Relaxed structures from a DFT study of Na on Zn's site next to Si on Zn's site in ZnO (P63mc)

They can include metastable forms, forms that only their symmetry keeps from distorting, and reference structures, such as a clean host or a free molecule. Many lattices were held, and may come from another functional. Learned potentials proposed many of the starting structures, and made any amorphous part.

A supercell with the defect (1 Na, 70 O, 1 Si and 68 Zn atoms, charge +1), relaxed in r2SCAN:
140
Lattice="0 11.2078 -5.2115 8.0885 -8.4059 -5.2115 -8.0885 -8.4059 -5.2115" pbc="T T T"
O -0.002 -3.724 -13.654
O 0.001 -9.35 -13.646
Zn -0.002 -7.47 -13.024
Zn -1.61 -4.675 -13.036
Zn 1.605 -4.671 -13.02
Zn -3.239 -1.883 -13.049
Zn 0.018 -1.867 -13.044
Zn 3.249 -1.869 -13.026
O 1.637 -10.28 -11.051
O -3.218 -1.874 -11.067
O 3.239 -1.876 -11.054
O -0.009 -1.828 -11.058
O 1.579 0.924 -11.058
O -0.01 -13.047 -11.044
O -1.616 -10.275 -11.04
O -3.242 -7.459 -11.048
O -0.007 -7.486 -11.018
O -1.609 -4.67 -11.049
O 1.622 -4.641 -11.03
O 4.804 0.925 -11.049
O -4.45 0.987 -11.021
O -1.786 1.088 -10.956
Zn 1.631 -6.533 -10.477
Na -6.473 1.834 -10.466
Zn -0.004 -14.937 -10.431
Zn 1.637 -12.159 -10.443
Zn -1.623 -12.14 -10.411
Zn 0.014 -9.354 -10.425
Zn -1.614 -6.537 -10.424
Zn -3.235 -3.756 -10.441
Zn 0.001 -3.718 -10.432
Zn 3.253 -3.74 -10.422
Zn -4.817 -0.962 -10.423
Zn -1.623 -0.971 -10.424
Zn 1.637 -0.942 -10.417
Zn 4.862 -0.936 -10.419
Si -3.182 1.841 -10.441
Zn 6.454 1.849 -10.428
Zn 0.051 1.912 -10.408
Zn 3.213 1.866 -10.424
O -3.208 1.854 -8.773
O 1.635 -12.151 -8.46
O -3.223 -9.339 -8.469
O 1.631 -6.536 -8.479
O -3.235 -3.736 -8.463
O -4.835 -0.93 -8.464
O -1.622 -0.924 -8.467
O -0.001 1.878 -8.453
O -1.622 4.645 -8.471
O -4.837 4.658 -8.456
O 1.616 4.682 -8.454
O -1.618 -12.125 -8.408
O 0.004 -9.351 -8.421
O 3.239 -9.341 -8.447
O -1.627 -6.551 -8.419
O -4.834 -6.545 -8.443
O 4.856 -6.533 -8.428
O -6.466 -3.737 -8.445
O -0.006 -3.73 -8.448
O 3.25 -3.734 -8.446
O 6.464 -3.747 -8.441
O 1.615 -0.932 -8.444
O 4.853 -0.935 -8.436
O 3.22 1.869 -8.444
O 6.466 1.866 -8.44
O 4.851 4.664 -8.443
O -6.461 1.872 -8.278
Zn -4.833 -10.265 -7.861
Zn -1.615 -10.262 -7.88
Zn -3.241 -7.485 -7.875
Zn 0.027 -7.464 -7.855
Zn 1.638 -10.289 -7.827
Zn 4.863 -10.271 -7.808
Zn 3.234 -7.473 -7.822
Zn -4.851 -4.672 -7.826
Zn -1.621 -4.666 -7.839
Zn 1.627 -4.671 -7.848
Zn 4.854 -4.669 -7.785
Zn -6.47 -1.869 -7.817
Zn -3.233 -1.885 -7.818
Zn 0.008 -1.87 -7.814
Zn 3.236 -1.869 -7.813
Zn 6.471 -1.876 -7.815
Zn -4.896 0.904 -7.813
Zn -1.58 0.917 -7.836
Zn 1.626 0.928 -7.803
Zn 4.85 0.94 -7.822
Zn 3.229 3.737 -7.824
Zn -3.234 3.758 -7.831
Zn 0.013 3.751 -7.811
Zn -1.612 6.534 -7.806
Zn 1.601 6.55 -7.816
O 0.003 -7.47 -5.866
O -6.473 -7.313 -5.91
O -1.64 -4.716 -5.857
O 1.613 -4.665 -5.863
O -3.225 -1.87 -5.854
O -4.811 0.926 -5.855
O -1.632 0.953 -5.896
O -3.238 3.694 -5.887
O -0.171 9.228 -5.911
O -3.21 -7.789 -5.761
O 3.222 -7.476 -5.842
O 6.463 -7.476 -5.83
O -4.803 -4.68 -5.846
O 4.844 -4.669 -5.808
O -0.009 -1.868 -5.843
O 3.221 -1.866 -5.828
O 1.607 0.926 -5.828
O 0.007 3.748 -5.846
O 3.223 3.743 -5.843
O -1.644 6.481 -5.842
O 1.641 6.582 -5.835
Zn 4.85 -0.927 -5.259
Zn 4.848 -6.552 -5.214
Zn -4.914 -6.518 -5.196
Zn -1.58 -6.544 -5.215
Zn 1.626 -6.519 -5.221
Zn -3.216 -3.723 -5.198
Zn -0.014 -3.746 -5.243
Zn 3.221 -3.736 -5.206
Zn -4.84 -0.939 -5.207
Zn -1.621 -0.915 -5.228
Zn 1.604 -0.939 -5.186
Zn -3.229 1.859 -5.171
Zn -0.009 1.878 -5.225
Zn 3.224 1.875 -5.218
Zn -1.632 4.635 -5.199
Zn 1.616 4.696 -5.211
Zn -0.039 7.456 -5.204
O -0.009 -3.763 -3.275
O -1.632 -0.918 -3.268
O -0.021 1.875 -3.264
O -3.224 -3.738 -3.231
O 3.234 -3.724 -3.211
O 1.624 -0.95 -3.192
Zn -0.037 -1.889 -2.612
Zn -1.612 0.927 -2.589
Zn 1.596 0.951 -2.616
Zn -0.001 3.731 -2.597
